Relaxed structures: P63/mmc MoS2(0001) on Fd-3m C(110)

8 cells of MoS2(0001) on 8 of C(110), with [1-540] along [3-3-2]; the film is strained by +4.1% and −1.4% in the plane and −0.1% along its normal. The learned potential PET-MAD placed the film on the substrate, for up to three pairs of terminations. DFT then relaxed up to 6 Å on each side of the interface, with the rest of the substrate held and the rest of the film rigid, and the same atoms of each slab alone.

The strained slab of P63/mmc MoS2(0001) alone (32 Mo and 64 S atoms), relaxed in r2SCAN+rVV10:
96
Lattice="-7.5494 -3.5588 0 5.0329 -7.1176 0 0 0 35.84" pbc="T T F"
S -1.716 -9.871 7.122
S 0.486 -7.647 7.122
S -2.66 -6.757 7.122
S -5.805 -5.867 7.122
S 2.688 -5.422 7.122
S -0.458 -4.532 7.122
S -3.603 -3.643 7.122
S -1.402 -1.418 7.122
Mo -1.305 -8.081 8.662
Mo -4.45 -7.191 8.662
Mo 4.043 -6.746 8.662
Mo 0.897 -5.856 8.662
Mo -2.248 -4.967 8.662
Mo -5.394 -4.077 8.662
Mo -0.046 -2.743 8.662
Mo -3.192 -1.853 8.662
S -1.716 -9.871 10.203
S 0.486 -7.647 10.202
S -2.66 -6.757 10.203
S -5.805 -5.867 10.203
S 2.688 -5.423 10.203
S -0.458 -4.533 10.203
S -3.603 -3.643 10.202
S -1.402 -1.419 10.203
S -1.308 -8.082 13.28
S -4.454 -7.193 13.28
S 4.039 -6.748 13.28
S 0.894 -5.858 13.28
S -2.252 -4.969 13.28
S -5.397 -4.079 13.28
S -0.05 -2.744 13.28
S -3.195 -1.855 13.28
Mo -1.718 -9.873 14.825
Mo 0.484 -7.649 14.825
Mo -2.662 -6.759 14.825
Mo -5.807 -5.869 14.825
Mo 2.686 -5.425 14.825
Mo -0.46 -4.535 14.825
Mo -3.605 -3.645 14.825
Mo -1.403 -1.421 14.825
S -1.308 -8.084 16.37
S -4.453 -7.194 16.37
S 4.04 -6.749 16.37
S 0.894 -5.859 16.37
S -2.251 -4.97 16.37
S -5.397 -4.08 16.37
S -0.049 -2.745 16.37
S -3.195 -1.856 16.37
S -1.719 -9.873 19.474
S 0.483 -7.649 19.474
S -2.663 -6.759 19.474
S -5.808 -5.869 19.474
S 2.685 -5.424 19.474
S -0.461 -4.535 19.474
S -3.606 -3.645 19.474
S -1.404 -1.421 19.474
Mo -1.308 -8.083 21.019
Mo -4.454 -7.193 21.019
Mo 4.039 -6.748 21.019
Mo 0.894 -5.859 21.019
Mo -2.252 -4.969 21.019
Mo -5.397 -4.079 21.019
Mo -0.05 -2.744 21.019
Mo -3.196 -1.855 21.019
S -1.72 -9.872 22.564
S 0.482 -7.648 22.564
S -2.663 -6.758 22.564
S -5.809 -5.868 22.564
S 2.684 -5.423 22.564
S -0.461 -4.534 22.564
S -3.607 -3.644 22.564
S -1.405 -1.42 22.564
S -1.311 -8.076 25.618
S -4.456 -7.186 25.618
S 4.037 -6.742 25.618
S 0.891 -5.852 25.618
S -2.254 -4.962 25.618
S -5.4 -4.072 25.618
S -0.053 -2.738 25.618
S -3.198 -1.848 25.618
Mo -1.72 -9.869 27.163
Mo 0.482 -7.644 27.163
Mo -2.663 -6.755 27.163
Mo -5.809 -5.865 27.163
Mo 2.684 -5.42 27.163
Mo -0.462 -4.531 27.163
Mo -3.607 -3.641 27.163
Mo -1.405 -1.417 27.163
S -1.309 -8.078 28.708
S -4.454 -7.188 28.708
S 4.039 -6.744 28.708
S 0.893 -5.854 28.708
S -2.253 -4.964 28.708
S -5.398 -4.074 28.708
S -0.051 -2.74 28.708
S -3.196 -1.85 28.708
